Relaxed surfaces of In2CdGeN4 (Pmn21)

Miller indices refer to the conventional cell with roughly a = 7.0 Å, b = 5.9 Å, c = 5.5 Å. A slab's termination, or an adsorbate's site, needn't be the most stable one. Unless it was free, the lattice is the bulk crystal's, which may come from another functional.

A (110) slab (6 Cd, 6 Ge, 12 In and 24 N atoms), relaxed in r2SCAN+rVV10:
48
Lattice="5.5674 0 0 0 9.1086 0 0 0 27.0368" pbc="T T F"
Cd 2.668 1.882 7.347
N 0.545 2.201 7.264
N 3.434 8.977 7.671
In 5.45 0.297 7.776
N 0.651 5.047 8.4
In 2.708 5.176 8.478
Ge 0.043 3.324 8.631
N 3.73 3.364 8.717
N 0.946 8.361 9.276
Ge 2.804 8.427 9.302
N 3.445 6.713 9.703
In 0.018 6.522 9.786
N 0.641 2.698 10.335
In 2.798 2.517 10.501
N 3.339 0.45 10.718
Cd 0.042 0.588 10.913
Cd 2.808 5.843 11.73
N 0.545 5.969 11.826
In 0.023 3.887 12.012
N 3.436 3.71 12.18
In 2.804 9.002 12.721
N 0.657 8.823 12.894
Ge 0.01 7.102 13.206
N 3.723 7.169 13.292
N 0.939 3.038 13.745
Ge 2.794 3.105 13.831
N 3.441 1.384 14.143
In 0.02 1.205 14.316
N 0.652 6.497 14.857
In 2.806 6.32 15.025
N 3.329 4.238 15.21
Cd 0.024 4.364 15.307
Cd 2.826 0.51 16.124
N 0.555 0.648 16.319
In 0.015 7.69 16.536
N 3.425 7.508 16.702
N 0.662 3.494 17.334
In 2.802 3.685 17.251
Ge 0.02 1.779 17.734
N 3.729 1.845 17.761
N 0.946 6.843 18.32
Ge 2.827 6.883 18.406
In 5.492 5.031 18.559
N 3.435 5.16 18.637
In 2.666 0.801 19.261
N 0.651 1.23 19.366
Cd 5.452 8.325 19.69
N 3.329 8.006 19.773

A (010) slab (4 Cd, 4 Ge, 8 In and 16 N atoms), relaxed in r2SCAN+rVV10:
32
Lattice="5.5674 0 0 0 6.9744 0 0 0 24.6187" pbc="T T F"
N 3.289 0 7.113
Cd 5.418 0 7.436
N 3.721 3.487 7.675
Ge 5.454 3.487 7.905
In 2.823 1.666 8.258
In 2.823 5.308 8.258
N 0.677 1.925 8.357
N 0.677 5.049 8.357
N 3.437 1.527 10.397
N 3.437 5.447 10.397
In 0.007 1.726 10.47
In 0.007 5.249 10.47
N 0.958 0 11.21
Ge 2.816 0 11.257
Cd 2.827 3.487 11.302
N 0.566 3.487 11.56
N 3.35 0 13.059
Cd 0.043 0 13.317
Ge 0.033 3.487 13.361
N 3.742 3.487 13.409
In 2.791 1.761 14.149
In 2.791 5.213 14.149
N 0.653 1.96 14.222
N 0.653 5.014 14.222
N 3.461 1.562 16.262
N 3.461 5.412 16.262
In 0.039 1.821 16.361
In 0.039 5.153 16.361
Ge 2.671 0 16.713
N 0.937 0 16.944
Cd 2.634 3.487 17.183
N 0.505 3.487 17.505

A (120) slab (8 Cd, 8 Ge, 16 In and 32 N atoms), relaxed in r2SCAN+rVV10:
64
Lattice="5.5674 0 0 0 15.1292 0 0 0 24.6081" pbc="T T F"
N 3.725 1.388 7.279
N 0.643 3.121 7.408
In 2.714 3.179 7.528
Ge 5.469 1.499 7.567
N 3.434 7.109 7.868
In 5.449 7.499 8.08
Cd 2.696 9.167 8.177
N 0.559 9.46 8.187
N 3.311 13.068 8.191
Cd 5.452 13.123 8.472
N 0.664 0.194 8.553
In 2.825 15.035 8.583
N 3.437 4.321 9.123
In 0.01 4.172 9.228
N 0.95 6.045 9.197
Ge 2.81 6.097 9.258
Ge 0.034 10.066 9.847
In 2.821 12.023 9.942
N 3.74 10.088 9.959
N 0.677 11.8 10.094
N 3.423 0.668 10.604
In 0.007 0.859 10.584
Cd 2.811 2.837 10.785
N 0.54 2.926 10.923
N 3.345 6.719 10.951
Cd 0.047 6.821 11.192
N 0.67 8.993 11.271
In 2.822 8.777 11.37
N 3.444 12.984 11.833
In 0.023 12.747 11.91
N 0.946 14.679 11.944
Ge 2.807 14.72 12.01
Ge 0.023 3.625 12.598
N 3.73 3.666 12.664
In 2.807 5.598 12.698
N 0.66 5.36 12.775
In 0.039 9.568 13.238
N 3.454 9.351 13.337
Cd 2.831 11.524 13.416
N 3.324 0.289 13.685
N 0.561 11.625 13.658
Cd 0.028 0.378 13.823
In 2.79 2.356 14.024
N 0.639 2.547 14.004
N 3.461 6.544 14.514
N 0.957 8.256 14.649
In 0.038 6.321 14.666
Ge 2.817 8.278 14.761
Ge 0.026 12.248 15.35
N 3.733 12.3 15.411
In 2.793 14.172 15.38
N 0.654 14.024 15.485
In 0.042 3.309 16.025
N 3.447 3.021 16.055
Cd 2.669 5.221 16.136
N 0.527 5.276 16.417
N 3.342 8.885 16.421
Cd 5.48 9.178 16.431
In 2.666 10.846 16.528
N 0.65 11.235 16.74
Ge 2.685 1.716 17.041
In 5.497 0.036 17.08
N 3.427 0.095 17.201
N 0.941 1.828 17.329

A (230) slab (14 Cd, 14 Ge, 28 In and 56 N atoms), relaxed in r2SCAN+rVV10:
112
Lattice="5.5674 0 0 0 23.9808 0 0 0 27.9503" pbc="T T F"
N 3.455 0.383 7.226
Cd 2.682 2.403 7.32
N 0.565 2.756 7.289
In 5.459 0.792 7.396
N 0.971 23.435 8.649
Ge 2.844 23.421 8.683
Ge 0.051 3.6 8.838
N 3.421 21.687 8.792
N 3.741 3.623 8.933
N 0.66 5.335 8.949
N 3.439 9.296 8.999
Cd 2.666 11.326 9.043
N 0.545 11.661 9.022
In 2.717 5.441 9.053
In 5.444 21.719 9.075
In 5.455 9.694 9.179
N 3.345 0.367 10.302
N 0.655 2.663 10.392
Cd 0.051 0.512 10.544
In 2.814 2.429 10.512
N 0.951 8.406 10.471
Ge 2.809 8.46 10.504
Cd 2.793 20.413 10.456
In 0.026 6.501 10.604
N 3.452 6.704 10.564
Ge 0.041 12.511 10.571
N 0.642 14.254 10.622
N 3.727 12.537 10.666
In 2.699 14.36 10.714
N 3.393 18.293 10.677
N 0.561 20.563 10.735
In 5.419 18.572 10.843
N 3.344 9.309 12.108
N 0.639 11.598 12.14
N 0.935 17.335 12.126
In 2.823 23.374 12.137
N 3.437 15.655 12.198
Ge 2.795 17.42 12.163
In 0.031 3.494 12.27
Cd 0.049 9.409 12.332
In 2.795 11.378 12.265
In 0.007 15.419 12.272
Ge 0 21.443 12.328
N 0.666 23.179 12.29
N 3.445 3.28 12.392
Cd 2.816 5.457 12.378
N 3.722 21.463 12.377
N 0.554 5.572 12.497
N 3.446 0.594 13.84
N 0.948 2.3 13.786
N 3.317 18.222 13.783
N 0.652 20.507 13.807
Ge 2.804 2.346 13.881
In 2.813 20.316 13.918
In 0.026 0.393 13.981
In 2.81 8.375 13.969
In 0.029 12.433 14.032
Cd 2.799 14.428 13.991
Cd 0.016 18.321 13.96
Ge 0.02 6.422 14.069
N 0.662 8.174 14.111
N 3.436 12.242 14.143
N 3.731 6.468 14.164
N 0.533 14.526 14.168
N 3.338 3.196 15.453
Cd 0.032 3.311 15.572
N 0.662 5.488 15.558
N 0.938 11.286 15.573
Ge 2.783 11.305 15.622
Cd 2.833 23.34 15.618
In 2.815 5.274 15.681
N 3.45 9.57 15.66
In 2.791 17.33 15.678
In 0.011 21.371 15.686
In 0.04 9.374 15.813
Ge 0.011 15.329 15.787
N 3.719 15.413 15.825
N 0.653 17.094 15.752
N 3.423 21.15 15.81
N 0.56 23.439 15.843
In 2.635 14.177 17.107
N 3.344 12.185 17.215
In 5.483 18.389 17.236
In 2.809 2.267 17.347
N 0.609 14.456 17.274
N 3.425 18.495 17.328
N 0.944 20.211 17.284
Ge 0.026 0.307 17.446
N 0.669 2.064 17.386
In 0.031 6.339 17.439
Cd 2.835 8.256 17.407
Ge 2.825 20.238 17.379
N 3.735 0.361 17.479
Cd 0.01 12.335 17.494
N 3.439 6.105 17.559
N 0.561 8.401 17.648
In 2.672 23.055 18.771
In 5.5 3.326 18.897
In 2.661 11.029 18.875
N 3.329 21.088 18.928
Cd 5.45 21.422 18.907
N 3.444 3.433 19.001
N 0.957 5.145 19.017
N 0.655 23.452 18.952
Ge 2.835 5.168 19.113
N 0.637 11.062 19.158
Ge 0.061 9.327 19.268
N 3.755 9.314 19.301
Cd 5.465 6.365 20.63
In 2.676 7.976 20.555
N 3.349 6.012 20.661
N 0.672 8.385 20.724

A (210) slab (8 Cd, 8 Ge, 16 In and 32 N atoms), relaxed in r2SCAN+rVV10:
64
Lattice="5.5674 0 0 0 13.6359 0 0 0 24.792" pbc="T T F"
N 0.594 11.242 7.115
N 0.916 7.633 7.31
N 0.561 1.15 7.499
N 0.631 4.185 7.588
In 2.674 4.307 7.63
In 2.572 11.098 7.571
Cd 2.688 0.939 7.651
Ge 2.59 7.696 7.771
N 3.465 6.173 8.226
Cd 0.012 9.448 8.209
In 0.023 6.054 8.35
N 3.367 9.237 8.312
In 0.038 12.903 8.279
Ge 0.052 2.63 8.4
N 3.741 2.734 8.483
N 3.48 12.732 8.614
N 0.658 2.642 10.208
N 0.959 12.662 10.285
In 2.801 2.504 10.44
In 2.797 9.386 10.45
Ge 2.802 12.735 10.381
Cd 2.802 5.998 10.517
N 0.55 6.184 10.484
N 0.655 9.237 10.532
N 3.363 0.627 11.287
Cd 0.058 0.782 11.333
N 3.463 11.233 11.26
In 0.034 4.301 11.384
Ge 0.027 7.722 11.395
In 0.046 11.116 11.398
N 3.733 7.784 11.476
N 3.453 4.172 11.631
N 0.669 7.681 13.161
N 0.95 4.069 13.316
In 2.829 0.736 13.394
Ge 2.81 4.13 13.397
In 2.817 7.551 13.408
N 0.679 0.619 13.532
Cd 2.841 11.07 13.459
N 0.579 11.225 13.505
In 0.013 2.467 14.342
N 3.439 2.615 14.26
N 3.334 5.669 14.308
Cd 0.018 5.854 14.275
In 0.017 9.349 14.352
Ge 0.018 12.753 14.411
N 3.743 12.826 14.507
N 3.442 9.21 14.584
N 0.696 12.757 16.178
N 0.958 9.119 16.309
In 2.807 5.799 16.442
Ge 2.836 9.223 16.392
N 0.584 2.616 16.48
In 2.822 12.585 16.513
Cd 2.795 2.404 16.583
N 0.682 5.679 16.566
Ge 5.373 4.157 17.021
Cd 5.471 10.913 17.141
In 5.356 0.754 17.221
In 5.457 7.545 17.162
N 3.415 7.667 17.204
N 3.345 10.702 17.293
N 3.7 4.219 17.482
N 3.378 0.611 17.677
